Relaxed structures from a DFT study of Gd on Zr's site in HfZrO4 (P21)

They can include metastable forms and reference structures, such as a clean host or a free molecule. Learned potentials proposed many of the starting structures, and made any amorphous part.

A periodic cell (GdHf16O64Zr15, charge -1), relaxed in r2SCAN:
96
Lattice="-0.0046 0 10.5321 10.0993 0 5.2652 -0.0023 10.1551 5.266" pbc="T T T"
O 2.174 0.543 1.885
Gd 1.204 2.532 2.51
Zr 3.868 0.007 2.81
O 3.04 3.307 3.377
O 0.103 1.21 3.949
O 5.234 1.285 3.88
O 0.188 6.362 3.86
O 0.119 3.858 4.132
O 2.814 0.786 4.54
O 7.883 0.74 4.558
O 2.856 5.823 4.573
Hf 3.9 2.571 5.093
Hf 1.148 0.017 5.435
Hf 6.218 0.011 5.439
Hf 1.17 5.087 5.439
O 2.19 3.277 5.946
O 2.166 8.288 5.93
O 7.234 3.257 5.964
O 9.853 1.219 6.436
O 4.845 1.271 6.472
O 4.853 6.353 6.468
O 4.868 3.821 6.662
O 2.145 0.704 7.179
O 7.189 0.694 7.196
O 2.148 5.772 7.199
O 7.208 5.786 7.199
Zr 6.23 2.545 7.733
Zr 1.185 2.553 7.739
Zr 1.183 7.625 7.731
Zr 6.229 7.628 7.734
Zr 3.855 0.02 8.063
Zr 8.906 0 8.068
Zr 3.864 5.091 8.062
Zr 8.926 5.081 8.063
O 2.921 3.236 8.567
O 7.937 3.234 8.603
O 2.9 8.31 8.605
O 7.934 8.326 8.607
O 0.178 1.277 9.133
O 5.22 1.276 9.126
O 0.173 6.348 9.123
O 5.231 6.357 9.126
O 0.217 3.812 9.311
O 5.252 3.825 9.329
O 0.198 8.867 9.33
O 5.243 8.894 9.335
O 7.843 0.746 9.83
O 2.833 0.753 9.821
O 2.847 5.835 9.822
O 7.89 5.832 9.832
Hf 8.91 2.536 10.379
Hf 3.875 2.556 10.356
Hf 3.868 7.621 10.361
Hf 8.921 7.616 10.361
Hf 6.197 0.009 10.704
Hf 1.167 5.085 10.7
Hf 6.221 5.09 10.703
O 7.249 3.294 11.242
O 2.245 3.355 11.158
O 2.194 8.367 11.224
O 7.245 8.36 11.23
O 4.837 1.287 11.74
O 9.892 6.341 11.729
O 4.859 6.364 11.722
O 9.882 1.283 11.765
O 4.891 3.829 11.932
O 4.858 8.894 11.935
O 9.903 8.863 11.936
O 9.922 3.809 11.954
O 7.188 0.708 12.456
O 2.153 5.796 12.458
O 7.205 5.793 12.462
Zr 6.229 2.561 13.012
Zr 1.173 7.638 12.992
Zr 6.224 7.634 12.996
Zr 8.902 0.023 13.341
Zr 3.876 5.095 13.338
Zr 8.918 5.081 13.327
O 7.96 3.236 13.872
O 2.889 8.328 13.869
O 7.933 8.317 13.879
O 5.238 6.368 14.402
O 5.328 3.832 14.601
O 0.176 8.89 14.589
O 5.234 8.9 14.594
O 7.908 5.813 15.108
Hf 8.938 2.553 15.638
Hf 3.869 7.617 15.625
Hf 8.923 7.619 15.63
Hf 6.234 5.086 15.976
Hf 1.157 10.14 15.966
O 7.236 8.356 16.494
O 9.908 6.384 17.005
O 9.839 3.866 17.124
O 4.848 8.886 17.2
O 9.902 8.907 17.195

A periodic cell (GdHf16O64Zr15, charge +1), relaxed in r2SCAN:
96
Lattice="-0.0046 0 10.5321 10.0993 0 5.2652 -0.0023 10.1551 5.266" pbc="T T T"
O 2.134 0.491 1.896
Gd 1.008 2.394 2.58
Zr 3.857 0.005 2.803
O 5.225 1.283 3.907
O 0.205 6.362 3.861
O 0.03 1.137 4.006
O 0.138 3.843 4.166
O 2.736 0.944 4.458
O 2.859 5.78 4.496
O 7.891 0.745 4.555
Hf 3.948 2.47 5.246
Hf 1.139 0.016 5.448
Hf 1.183 5.11 5.445
O 7.194 3.231 5.933
O 2.236 3.308 5.898
O 2.158 8.259 5.92
O 9.828 1.206 6.43
O 4.873 1.242 6.506
O 4.849 6.321 6.464
O 4.873 3.783 6.722
O 2.203 0.765 7.145
O 7.184 0.665 7.2
O 7.196 5.75 7.184
O 2.17 5.781 7.198
Zr 1.181 7.635 7.733
Zr 6.23 7.606 7.741
Zr 6.294 2.535 7.75
Zr 1.185 2.555 7.757
Zr 3.866 5.096 8.088
Zr 8.934 5.084 8.071
O 8.012 3.2 8.577
O 2.888 8.332 8.626
O 7.924 8.326 8.616
O 2.875 3.278 8.73
O 0.179 1.286 9.13
O 5.228 1.267 9.135
O 5.227 6.352 9.142
O 0.175 6.341 9.15
O 5.327 3.81 9.307
O 0.198 8.841 9.339
O 5.226 8.894 9.337
O 0.245 3.799 9.362
O 7.807 0.748 9.839
O 2.833 0.785 9.832
O 2.838 5.833 9.839
O 7.922 5.826 9.812
Hf 4.025 2.523 10.31
Hf 8.907 2.524 10.421
Hf 3.851 7.635 10.362
Hf 8.939 7.613 10.363
Hf 6.26 5.11 10.697
Hf 1.105 5.171 10.703
Hf 6.244 10.137 10.692
O 2.21 8.429 11.238
O 7.254 8.353 11.231
O 7.283 3.308 11.25
O 2.448 3.373 11.499
O 9.895 6.343 11.746
O 4.879 6.399 11.727
O 4.839 1.281 11.758
O 9.901 1.288 11.792
O 4.996 3.881 11.887
O 4.86 8.899 11.938
O 9.897 8.857 11.933
O 9.95 3.811 11.994
O 2.168 5.886 12.395
O 7.187 0.733 12.466
O 7.223 5.82 12.451
O 2.92 3.369 12.945
Zr 6.219 2.557 13.014
Zr 1.167 7.658 13.003
Zr 6.231 7.657 12.997
Zr 3.922 5.231 13.23
Zr 8.896 0.021 13.345
Zr 8.906 5.092 13.335
Zr 8.863 10.099 13.346
Zr 3.848 10.141 13.354
O 7.899 3.283 13.905
O 2.89 8.327 13.882
O 7.93 8.3 13.901
O 5.283 6.363 14.406
O 5.007 3.808 14.581
O 0.174 8.894 14.584
O 5.227 8.888 14.611
O 7.901 5.797 15.126
Hf 8.932 2.552 15.633
Hf 3.867 7.587 15.638
Hf 8.905 7.621 15.645
Hf 6.206 5.055 15.967
Hf 1.164 10.125 15.962
Hf 6.202 10.132 15.996
O 7.233 8.356 16.518
O 9.892 6.399 17.02
O 9.876 3.867 17.117
O 4.834 8.864 17.214
O 9.901 8.917 17.193

A periodic cell (GdHf16O64Zr15, charge +1), relaxed in r2SCAN:
96
Lattice="-0.0046 0 10.5321 10.0993 0 5.2652 -0.0023 10.1551 5.266" pbc="T T T"
Gd 1.167 2.608 2.586
O 3.014 3.357 3.416
O 0.081 1.201 3.921
O 5.262 1.282 3.941
O 0.194 6.369 3.88
O 0.12 3.861 4.15
O 2.725 0.8 4.305
O 7.927 0.702 4.585
O 2.839 5.922 4.588
Hf 3.908 2.584 5.104
Hf 1.132 0.025 5.433
Hf 1.171 5.109 5.446
Hf 6.242 0.025 5.48
O 7.22 3.232 5.977
O 2.197 3.301 5.952
O 2.265 8.582 6.038
O 9.978 1.252 6.44
O 4.825 1.262 6.487
O 4.885 6.328 6.466
O 4.86 3.811 6.672
O 2.191 9.773 6.962
O 2.172 0.739 7.115
O 7.209 0.713 7.205
O 7.223 5.771 7.202
O 2.173 5.856 7.178
Zr 1.188 2.576 7.715
Zr 6.259 7.575 7.734
Zr 6.215 2.552 7.763
Zr 1.147 7.644 7.805
Zr 3.842 0.018 8.072
Zr 3.854 5.108 8.074
Zr 8.927 5.091 8.085
Zr 4.013 10.052 8.17
O 2.894 3.273 8.587
O 7.927 3.251 8.616
O 2.973 8.175 8.642
O 7.934 8.306 8.602
O 0.114 1.292 9.056
O 0.192 6.347 9.141
O 5.247 6.342 9.148
O 5.185 1.268 9.159
O 0.204 3.804 9.327
O 5.248 3.815 9.332
O 0.214 8.864 9.33
O 5.272 8.888 9.354
O 7.826 0.739 9.833
O 2.752 0.808 9.822
O 2.865 5.777 9.867
O 7.897 5.821 9.852
Hf 8.881 2.53 10.377
Hf 3.855 2.574 10.363
Hf 3.871 7.572 10.402
Hf 8.906 7.605 10.37
Hf 1.004 0.051 10.497
Hf 6.18 0.021 10.713
Hf 1.164 5.056 10.715
Hf 6.219 5.073 10.708
O 2.217 3.3 11.214
O 2.217 8.391 11.25
O 7.234 8.356 11.234
O 7.225 3.264 11.258
O 9.866 1.278 11.737
O 4.729 1.254 11.802
O 4.878 6.346 11.755
O 9.919 6.366 11.751
O 4.868 3.824 11.941
O 9.884 8.867 11.872
O 9.917 3.822 11.956
O 4.857 8.889 11.955
O 7.123 0.708 12.473
O 2.16 5.798 12.467
O 7.217 5.783 12.464
Zr 6.204 2.576 13.024
Zr 1.182 7.626 12.979
Zr 6.255 7.629 12.981
Zr 8.843 0.007 13.282
Zr 8.921 5.08 13.338
Zr 8.899 10.133 13.327
Zr 3.873 5.105 13.35
O 7.934 3.242 13.894
O 7.968 8.301 13.873
O 2.853 8.366 13.967
O 5.256 6.371 14.418
O 0.152 8.876 14.537
O 5.304 3.833 14.611
O 5.273 8.899 14.577
O 7.92 5.806 15.123
Hf 8.918 2.563 15.643
Hf 4.01 7.594 15.595
Hf 8.921 7.611 15.648
Hf 6.258 5.052 15.987
O 7.249 8.371 16.499
O 9.92 6.381 17.016
O 9.821 3.868 17.15
O 4.873 8.843 17.19
O 9.911 8.909 17.177

A periodic cell (GdHf32O128Zr31, charge -1), relaxed in r2SCAN:
192
Lattice="10.1016 -10.1551 -0.0009 -10.1016 -10.1551 0.0009 -10.097 0 -10.5312" pbc="T T T"
Hf -13.967 -15.238 -10.359
Hf -8.924 -15.226 -10.363
Hf -19.03 -10.172 -10.359
Hf -13.981 -10.148 -10.356
Hf -8.925 -10.145 -10.36
Hf -3.873 -10.146 -10.363
Hf -13.974 -5.068 -10.357
Hf -8.919 -5.073 -10.36
O -7.841 -16.952 -9.905
O -7.922 -1.868 -9.864
O -2.847 -11.951 -9.835
O -12.946 -11.95 -9.83
O -7.893 -11.94 -9.833
O -12.935 -6.867 -9.826
O -7.896 -6.879 -9.834
O -2.871 -6.901 -9.846
O -0.239 -8.936 -9.364
O -10.284 -13.927 -9.326
O -5.233 -13.944 -9.341
O -15.347 -8.871 -9.325
O -10.295 -8.873 -9.327
O -5.252 -8.879 -9.335
O -10.294 -3.814 -9.332
O -5.239 -3.806 -9.334
O -10.357 -16.445 -9.209
O -5.196 -16.48 -9.127
O -15.332 -11.424 -9.128
O -10.278 -11.404 -9.128
O -5.231 -11.415 -9.129
O -0.186 -11.447 -9.126
O -10.271 -6.342 -9.126
O -5.233 -6.342 -9.127
O -7.921 -19.769 -8.644
O -12.991 -14.53 -8.607
O -7.938 -14.516 -8.605
O -2.886 -14.517 -8.605
O -2.907 -9.462 -8.602
O -12.995 -9.447 -8.606
O -7.943 -9.444 -8.608
O -7.942 -4.386 -8.602
Zr -13.963 -12.689 -8.064
Zr -8.916 -12.678 -8.065
Zr -3.867 -12.676 -8.067
Zr -13.962 -7.596 -8.055
Zr -8.912 -7.603 -8.062
Zr -3.864 -7.612 -8.066
Zr -8.91 -2.531 -8.066
Gd -8.89 -17.776 -8.021
Zr -11.273 -15.229 -7.736
Zr -6.218 -15.213 -7.721
Zr -16.327 -10.152 -7.723
Zr -1.187 -10.153 -7.729
Zr -11.282 -10.138 -7.731
Zr -6.234 -10.142 -7.734
Zr -11.278 -5.07 -7.735
Zr -6.227 -5.067 -7.733
O -12.258 -11.978 -7.191
O -7.205 -11.979 -7.187
O -2.156 -11.994 -7.185
O -12.232 -6.92 -7.196
O -7.2 -6.909 -7.191
O -2.158 -6.919 -7.196
O -7.19 -1.853 -7.191
O -7.057 -16.992 -7.144
O -9.916 -13.947 -6.671
O -4.859 -13.943 -6.66
O -14.959 -8.874 -6.653
O -9.914 -8.879 -6.668
O -4.885 -8.875 -6.671
O -9.914 -3.812 -6.672
O -4.867 -3.802 -6.67
O 0.107 -8.945 -6.581
O -4.763 -16.481 -6.455
O -14.951 -11.419 -6.459
O -9.906 -11.412 -6.465
O -4.856 -11.41 -6.465
O 0.206 -11.443 -6.466
O -9.894 -6.342 -6.466
O -4.851 -6.338 -6.465
O 0.122 -6.298 -6.393
O -7.253 -14.466 -5.955
O -2.186 -14.495 -5.963
O -12.297 -9.41 -5.962
O -7.255 -9.409 -5.965
O -2.248 -9.41 -5.969
O 2.821 -9.37 -5.991
O -7.245 -4.342 -5.962
O -2.212 -4.316 -5.971
Hf -6.195 -17.741 -5.437
Hf -11.274 -12.688 -5.44
Hf -6.223 -12.684 -5.432
Hf -1.17 -12.692 -5.436
Hf -11.268 -7.608 -5.435
Hf -6.222 -7.608 -5.435
Hf -1.186 -7.623 -5.419
Hf -6.224 -2.537 -5.434
Hf -8.929 -15.223 -5.087
Hf -3.861 -15.215 -5.087
Hf -8.929 -10.15 -5.095
Hf -3.89 -10.151 -5.091
Hf -13.977 -10.146 -5.092
Hf 1.155 -10.139 -5.098
Hf -8.926 -5.072 -5.098
Hf -3.875 -5.069 -5.098
O -2.831 -17.022 -4.552
O -2.852 -11.955 -4.565
O -7.902 -11.949 -4.564
O 2.204 -11.946 -4.571
O -7.902 -6.874 -4.575
O -2.855 -6.866 -4.559
O 2.203 -6.87 -4.568
O -2.846 -1.793 -4.565
O -5.244 -13.952 -4.06
O -0.19 -13.953 -4.069
O -10.294 -8.877 -4.068
O -5.252 -8.874 -4.062
O 4.862 -8.88 -4.061
O -5.242 -3.799 -4.067
O -0.197 -3.8 -4.066
O -0.209 -8.874 -4.031
O -5.22 -16.493 -3.861
O -0.175 -16.493 -3.869
O -10.284 -11.417 -3.863
O -5.236 -11.418 -3.856
O -0.183 -11.415 -3.862
O 4.871 -11.417 -3.863
O -5.231 -6.334 -3.867
O -0.176 -6.341 -3.829
O 2.157 -9.443 -3.351
O -2.889 -19.599 -3.346
O -7.945 -14.519 -3.332
O -2.883 -14.514 -3.334
O 2.16 -14.518 -3.35
O -7.946 -9.452 -3.345
O -2.899 -9.445 -3.337
O -2.892 -4.367 -3.342
Zr -3.857 -17.761 -2.792
Zr -8.92 -12.679 -2.796
Zr -3.866 -12.677 -2.794
Zr 1.188 -12.678 -2.802
Zr -8.912 -7.604 -2.798
Zr -3.871 -7.6 -2.797
Zr 1.186 -7.604 -2.793
Zr -3.865 -2.524 -2.799
Zr -6.231 -15.221 -2.469
Zr -1.173 -15.223 -2.467
Zr -11.286 -10.142 -2.463
Zr -6.238 -10.139 -2.46
Zr -1.186 -10.137 -2.459
Zr 3.868 -10.136 -2.473
Zr -6.234 -5.061 -2.469
Zr -1.183 -5.066 -2.462
O -7.18 -6.917 -1.962
O -2.151 -17.055 -1.917
O -7.205 -11.986 -1.926
O -2.157 -11.98 -1.921
O 2.894 -11.972 -1.929
O -2.158 -6.909 -1.919
O 2.899 -6.907 -1.926
O -2.158 -1.834 -1.922
O -4.865 -13.96 -1.404
O 0.177 -13.952 -1.408
O -9.924 -8.879 -1.409
O -4.861 -8.883 -1.403
O 0.185 -8.879 -1.393
O 5.229 -8.876 -1.405
O -4.863 -3.798 -1.407
O 0.186 -3.805 -1.403
O -4.854 -16.493 -1.202
O 0.22 -16.495 -1.23
O -9.912 -11.425 -1.205
O -4.855 -11.417 -1.197
O 0.197 -11.415 -1.199
O 5.246 -11.413 -1.201
O -4.848 -6.334 -1.201
O 0.197 -6.34 -1.188
O -2.197 -14.489 -0.695
O 2.844 -14.463 -0.72
O -7.26 -9.402 -0.71
O -2.202 -9.412 -0.692
O 2.847 -9.407 -0.705
O 7.885 -9.412 -0.716
O 2.862 -4.35 -0.7
O -2.196 -4.336 -0.695
Hf -1.158 -17.759 -0.161
Hf -6.222 -12.699 -0.171
Hf -1.171 -12.687 -0.167
Hf 3.876 -12.686 -0.176
Hf -6.22 -7.602 -0.175
Hf -1.171 -7.61 -0.165
Hf 3.881 -7.609 -0.171
Hf -1.172 -2.539 -0.166

A periodic cell (GdHf32O128Zr31, charge +1), relaxed in r2SCAN:
192
Lattice="10.1016 -10.1551 -0.0009 -10.1016 -10.1551 0.0009 -10.097 0 -10.5312" pbc="T T T"
Hf -13.951 -15.261 -10.367
Hf -8.929 -15.23 -10.364
Hf -8.931 -10.141 -10.369
Hf -3.884 -10.144 -10.376
Hf -13.984 -5.071 -10.359
Hf -8.922 -5.063 -10.366
Hf -13.976 -10.135 -10.349
O -7.868 -16.992 -9.871
O -2.873 -11.955 -9.841
O -12.94 -11.945 -9.842
O -7.896 -11.934 -9.837
O -12.952 -6.884 -9.828
O -2.883 -6.905 -9.849
O -7.889 -6.845 -9.833
O -7.83 -1.562 -9.758
O -10.22 -19.055 -9.37
O -10.284 -13.925 -9.331
O -5.241 -13.942 -9.34
O -15.443 -8.904 -9.27
O -10.306 -8.867 -9.339
O -5.252 -8.879 -9.341
O -10.276 -3.79 -9.324
O -5.209 -3.828 -9.347
O -10.375 -16.44 -9.198
O -0.218 -11.444 -9.199
O -5.21 -16.484 -9.134
O -15.306 -11.47 -9.149
O -10.281 -11.398 -9.136
O -5.237 -11.409 -9.131
O -10.275 -6.326 -9.135
O -5.236 -6.344 -9.128
O -18.009 -10.528 -8.845
O -12.982 -14.543 -8.616
O -7.947 -14.524 -8.604
O -2.889 -14.517 -8.612
O -13.031 -9.452 -8.6
O -7.944 -9.429 -8.626
O -2.886 -9.441 -8.625
O -7.919 -4.293 -8.636
Zr -13.918 -12.734 -8.072
Zr -8.918 -12.673 -8.074
Zr -3.882 -12.677 -8.071
Zr -13.972 -7.588 -8.058
Zr -8.92 -7.6 -8.07
Zr -3.879 -7.606 -8.059
Gd -8.93 -17.698 -7.965
Zr -8.952 -2.508 -8.003
Zr -11.274 -15.214 -7.729
Zr -6.221 -15.196 -7.725
Zr -1.211 -10.171 -7.749
Zr -11.281 -10.132 -7.741
Zr -6.246 -10.141 -7.74
Zr -11.288 -5.069 -7.744
Zr -6.238 -5.059 -7.74
Zr -16.179 -10.258 -7.644
O -7.068 -16.971 -7.151
O -12.246 -11.984 -7.199
O -7.212 -11.975 -7.184
O -2.15 -11.999 -7.199
O -12.246 -6.916 -7.203
O -7.215 -6.895 -7.196
O -2.167 -6.91 -7.197
O -7.121 -1.983 -7.173
O -9.912 -13.944 -6.667
O -4.858 -13.942 -6.658
O -9.92 -8.873 -6.682
O -4.891 -8.876 -6.672
O -9.911 -3.804 -6.671
O -4.86 -3.813 -6.67
O 0.085 -8.952 -6.621
O -14.939 -8.88 -6.613
O -4.774 -16.483 -6.46
O -14.925 -11.426 -6.464
O -9.907 -11.407 -6.472
O -4.858 -11.407 -6.467
O 0.208 -11.446 -6.482
O -9.906 -6.334 -6.472
O -4.857 -6.341 -6.469
O 0.117 -6.297 -6.397
O 2.729 -9.367 -6.244
O -7.254 -14.459 -5.954
O -2.184 -14.492 -5.966
O -12.293 -9.415 -5.964
O -7.264 -9.401 -5.968
O -2.26 -9.42 -5.978
O -2.216 -4.311 -5.973
O -7.24 -4.385 -5.946
Hf -6.194 -17.724 -5.455
Hf -11.272 -12.686 -5.441
Hf -6.224 -12.679 -5.436
Hf -1.184 -12.693 -5.433
Hf -11.277 -7.604 -5.444
Hf -6.227 -7.601 -5.442
Hf -1.216 -7.63 -5.426
Hf -6.235 -2.586 -5.409
Hf -8.93 -15.213 -5.091
Hf -3.864 -15.208 -5.094
Hf -13.961 -10.136 -5.071
Hf -8.935 -10.145 -5.106
Hf -3.911 -10.14 -5.092
Hf 1.136 -10.134 -5.109
Hf -8.935 -5.08 -5.092
Hf -3.876 -5.08 -5.1
O -2.846 -17.022 -4.556
O -2.864 -11.95 -4.579
O 2.204 -11.927 -4.586
O -7.913 -6.879 -4.573
O -2.869 -6.877 -4.558
O 2.196 -6.871 -4.59
O -2.834 -1.773 -4.559
O -7.893 -11.941 -4.542
O -5.247 -13.946 -4.058
O -0.197 -13.948 -4.07
O -10.307 -8.879 -4.09
O -5.274 -8.871 -4.054
O -0.218 -8.874 -4.054
O 4.828 -8.883 -4.074
O -5.236 -3.819 -4.057
O -0.195 -3.796 -4.064
O -5.242 -16.483 -3.877
O -0.189 -16.489 -3.871
O -10.287 -11.42 -3.876
O -0.186 -11.405 -3.886
O 4.87 -11.422 -3.873
O -5.24 -6.341 -3.866
O -5.255 -11.412 -3.845
O -0.18 -6.341 -3.841
O 2.16 -14.507 -3.355
O 2.182 -9.42 -3.431
O -2.921 -19.573 -3.344
O -7.945 -14.515 -3.335
O -2.887 -14.51 -3.343
O -7.963 -9.45 -3.333
O -2.916 -9.448 -3.336
O -2.889 -4.369 -3.346
Zr -3.883 -17.735 -2.799
Zr -8.92 -12.687 -2.815
Zr -3.845 -12.665 -2.823
Zr 1.18 -12.674 -2.808
Zr -8.915 -7.586 -2.821
Zr -3.885 -7.605 -2.792
Zr 1.18 -7.6 -2.81
Zr -3.878 -2.532 -2.803
Zr -6.242 -15.214 -2.474
Zr -1.178 -15.214 -2.466
Zr -11.341 -10.155 -2.522
Zr -6.257 -10.128 -2.453
Zr -1.194 -10.136 -2.47
Zr 3.865 -10.137 -2.481
Zr -6.239 -5.062 -2.465
Zr -1.183 -5.07 -2.466
O -7.198 -6.902 -1.95
O -2.179 -17.039 -1.908
O -2.144 -11.984 -1.937
O 2.886 -11.97 -1.939
O -2.166 -6.91 -1.925
O 2.883 -6.877 -1.927
O -2.179 -1.834 -1.928
O -7.248 -11.949 -1.827
O -9.992 -8.862 -1.477
O 0.183 -13.953 -1.411
O -4.857 -13.943 -1.407
O -4.897 -8.884 -1.373
O 0.176 -8.876 -1.414
O 5.227 -8.867 -1.416
O -4.868 -3.798 -1.404
O 0.181 -3.798 -1.4
O -9.946 -11.439 -1.257
O -4.872 -16.48 -1.21
O 0.205 -16.502 -1.224
O -4.827 -11.408 -1.218
O 0.198 -11.409 -1.213
O 5.235 -11.408 -1.21
O -4.852 -6.333 -1.206
O 0.196 -6.335 -1.197
O -2.195 -14.488 -0.698
O 2.843 -14.472 -0.711
O -2.212 -9.408 -0.698
O 2.828 -9.389 -0.736
O 7.902 -9.427 -0.707
O -7.335 -9.349 -0.687
O -2.2 -4.349 -0.692
O 2.845 -4.268 -0.699
Hf -1.187 -17.743 -0.17
Hf -6.081 -12.719 -0.214
Hf -1.161 -12.682 -0.176
Hf 3.869 -12.682 -0.179
Hf -6.233 -7.583 -0.17
Hf -1.175 -7.601 -0.177
Hf 3.871 -7.608 -0.174
Hf -1.211 -2.554 -0.17
Hf -9.096 -10.101 -0.038

A periodic cell (GdHf16O64Zr15, charge +1), relaxed in HSE06:
96
Lattice="-0.0046 0 10.5321 10.0993 0 5.2652 -0.0023 10.1551 5.266" pbc="T T T"
Gd 1.179 2.591 2.596
O 3.009 3.394 3.426
O 0.068 1.185 3.912
O 5.257 1.278 3.929
O 0.19 6.362 3.865
O 0.102 3.856 4.138
O 2.721 0.819 4.279
O 7.93 0.704 4.571
O 2.842 5.926 4.579
Hf 3.907 2.579 5.105
Hf 1.137 0.02 5.434
Hf 6.248 0.019 5.481
Hf 1.179 5.101 5.455
O 7.21 3.231 5.989
O 2.186 3.296 5.958
O 2.269 8.611 6.09
O 9.98 1.245 6.437
O 4.837 1.26 6.493
O 4.897 6.327 6.472
O 4.859 3.809 6.68
O 2.215 9.782 6.931
O 2.189 0.754 7.112
O 7.224 0.724 7.203
O 7.244 5.79 7.2
O 2.195 5.88 7.175
Zr 1.186 2.567 7.714
Zr 6.265 7.568 7.738
Zr 6.212 2.545 7.762
Zr 1.142 7.637 7.811
Zr 3.841 0.011 8.067
Zr 3.857 5.103 8.073
Zr 8.931 5.082 8.085
Zr 4.016 10.046 8.174
O 2.877 3.291 8.578
O 7.905 3.254 8.615
O 7.918 8.328 8.603
O 2.946 8.204 8.656
O 0.115 1.285 9.044
O 5.181 1.264 9.146
O 0.192 6.337 9.127
O 5.241 6.342 9.133
O 0.196 3.8 9.321
O 5.239 3.814 9.323
O 0.205 8.854 9.319
O 5.255 8.89 9.347
O 7.831 0.728 9.826
O 2.756 0.813 9.803
O 7.899 5.818 9.837
O 2.872 5.773 9.854
Hf 8.873 2.522 10.376
Hf 3.854 2.569 10.354
Hf 3.861 7.568 10.404
Hf 8.902 7.596 10.369
Hf 1.005 0.052 10.49
Hf 6.186 0.015 10.717
Hf 1.168 5.05 10.715
Hf 6.224 5.068 10.709
O 2.213 3.292 11.219
O 7.225 8.352 11.245
O 7.215 3.259 11.267
O 2.207 8.391 11.263
O 9.877 1.278 11.744
O 4.729 1.252 11.816
O 4.895 6.345 11.759
O 9.934 6.362 11.757
O 9.883 8.859 11.889
O 4.873 3.822 11.956
O 9.924 3.819 11.972
O 4.859 8.885 11.97
O 7.141 0.726 12.472
O 2.185 5.82 12.465
O 7.239 5.802 12.463
Zr 6.203 2.573 13.025
Zr 1.182 7.619 12.982
Zr 6.253 7.624 12.981
Zr 8.842 0.004 13.281
Zr 3.878 5.108 13.349
Zr 8.921 5.069 13.336
Zr 8.894 10.123 13.324
O 7.919 3.256 13.892
O 7.948 8.317 13.875
O 2.835 8.39 13.966
O 5.252 6.374 14.411
O 0.144 8.87 14.534
O 5.304 3.832 14.602
O 5.256 8.898 14.579
O 7.932 5.798 15.112
Hf 8.911 2.559 15.641
Hf 4.001 7.593 15.597
Hf 8.916 7.603 15.649
Hf 6.264 5.049 15.989
O 7.243 8.363 16.509
O 9.935 6.382 17.023
O 9.821 3.867 17.157
O 4.885 8.837 17.211
O 9.912 8.909 17.188

A periodic cell (GdHf16O64Zr15, charge -1), relaxed in HSE06:
96
Lattice="-0.0046 0 10.5321 10.0993 0 5.2652 -0.0023 10.1551 5.266" pbc="T T T"
O 2.194 0.544 1.879
Gd 1.207 2.538 2.518
Zr 3.868 -0.001 2.806
O 3.047 3.335 3.388
O 0.183 6.362 3.848
O 0.086 1.197 3.95
O 5.23 1.283 3.867
O 0.099 3.865 4.137
O 7.893 0.733 4.547
O 2.825 0.78 4.529
O 2.867 5.82 4.567
Hf 3.898 2.569 5.097
Hf 1.152 0.014 5.437
Hf 6.225 0.009 5.439
Hf 1.174 5.086 5.442
O 2.153 8.279 5.938
O 2.179 3.272 5.957
O 7.223 3.251 5.972
O 9.855 1.209 6.439
O 4.854 1.27 6.48
O 4.862 6.354 6.475
O 4.873 3.821 6.675
O 2.162 0.716 7.181
O 7.203 0.706 7.197
O 2.165 5.785 7.202
O 7.223 5.802 7.2
Zr 1.183 2.548 7.738
Zr 6.234 2.539 7.732
Zr 1.183 7.62 7.733
Zr 6.231 7.624 7.734
Zr 3.857 0.014 8.063
Zr 3.866 5.089 8.063
Zr 8.922 5.079 8.062
O 7.92 3.25 8.604
O 2.907 3.25 8.562
O 2.885 8.322 8.604
O 7.918 8.34 8.606
O 0.175 1.275 9.122
O 5.218 1.275 9.113
O 0.169 6.347 9.111
O 5.229 6.357 9.115
O 0.208 3.812 9.304
O 5.245 3.823 9.318
O 0.188 8.863 9.322
O 5.233 8.893 9.329
O 2.844 0.747 9.81
O 7.849 0.737 9.824
O 2.857 5.831 9.811
O 7.898 5.829 9.824
Hf 3.878 2.552 10.35
Hf 8.901 2.53 10.383
Hf 3.863 7.616 10.361
Hf 8.917 7.614 10.36
Hf 6.201 0.004 10.706
Hf 1.171 5.085 10.7
Hf 6.226 5.086 10.703
O 2.247 3.355 11.151
O 2.185 8.361 11.232
O 7.235 8.354 11.239
O 7.238 3.29 11.251
O 4.846 1.286 11.747
O 9.901 6.341 11.738
O 4.872 6.365 11.73
O 9.89 1.281 11.775
O 4.895 3.83 11.945
O 4.861 8.894 11.945
O 9.905 8.861 11.95
O 9.925 3.811 11.968
O 7.203 0.72 12.458
O 2.172 5.81 12.459
O 7.221 5.807 12.463
Zr 6.231 2.555 13.011
Zr 1.174 7.631 12.992
Zr 6.225 7.632 12.997
Zr 8.901 0.02 13.338
Zr 3.878 5.096 13.338
Zr 8.919 5.077 13.327
Zr 8.899 10.148 13.335
O 7.945 3.25 13.869
O 2.872 8.343 13.867
O 7.916 8.329 13.878
O 5.235 6.368 14.391
O 5.324 3.831 14.592
O 0.167 8.889 14.578
O 5.224 8.899 14.587
O 7.917 5.807 15.098
Hf 8.931 2.548 15.637
Hf 3.862 7.615 15.625
Hf 8.916 7.616 15.631
Hf 6.24 5.083 15.977
Hf 1.162 10.134 15.964
O 7.225 8.347 16.503
O 9.916 6.386 17.011
O 9.828 3.877 17.124
O 4.852 8.884 17.211
O 9.906 8.906 17.207
